Relaxed structures from a DFT study of the gas-phase protolysis Mo(CH2CHCH2)Cp(CO)2 + HCl → MoCpCl(CO)2 + CH3CHCH2

They can include metastable forms and fragments. Learned potentials proposed many of the starting structures.

The products' complex (10 C, 1 Cl, 11 H, 1 Mo and 2 O atoms, singlet), relaxed in ωB97X-D3(BJ):
25
pbc="F F F"
Mo 0.221 0.647 -0.166
C -0.66 -2.434 -0.691
H -1.099 -3.181 -1.374
H 0.39 -2.72 -0.52
C -0.775 -1.054 -1.301
H -1.793 -0.683 -1.458
C 0.217 -0.553 -2.161
H -0.038 0.185 -2.922
H 1.104 -1.159 -2.371
C -1.238 0.04 1.565
H -2.063 -0.659 1.443
C -1.32 1.447 1.451
H -2.205 2.004 1.151
C -0.035 2.011 1.675
H 0.209 3.071 1.651
C 0.862 0.938 1.969
H 1.905 1.038 2.263
C 0.114 -0.288 1.89
H 0.492 -1.286 2.105
C 1.875 -0.466 -0.183
O 2.847 -1.075 -0.178
C 1.441 1.978 -1.061
O 2.136 2.762 -1.511
Cl -1.39 1.954 -1.531
H -1.196 -2.517 0.266

An intermediate (10 C, 1 Cl, 11 H, 1 Mo and 2 O atoms, singlet), relaxed in ωB97X-D3(BJ):
25
pbc="F F F"
Mo -0.258 -0.165 -0.215
C -1.372 1.878 -0.533
H -1.362 2.123 -1.598
H -2.331 2.016 -0.026
C -0.19 1.953 0.22
H -0.206 2.232 1.275
C 1.098 1.849 -0.513
H 1.975 2.087 0.099
H 1.123 2.398 -1.464
C 0.166 -0.478 2.063
H 0.174 0.325 2.799
C 1.298 -0.977 1.357
H 2.313 -0.579 1.361
C 0.879 -2.043 0.524
H 1.537 -2.577 -0.161
C -0.526 -2.208 0.703
H -1.147 -2.968 0.229
C -0.974 -1.231 1.659
H -1.986 -1.131 2.049
C -2.075 -0.369 -0.921
O -3.146 -0.528 -1.31
C 0.169 -0.759 -2.12
O 0.305 -1.16 -3.173
Cl 3.092 -0.46 -1.417
H 1.444 0.773 -0.887
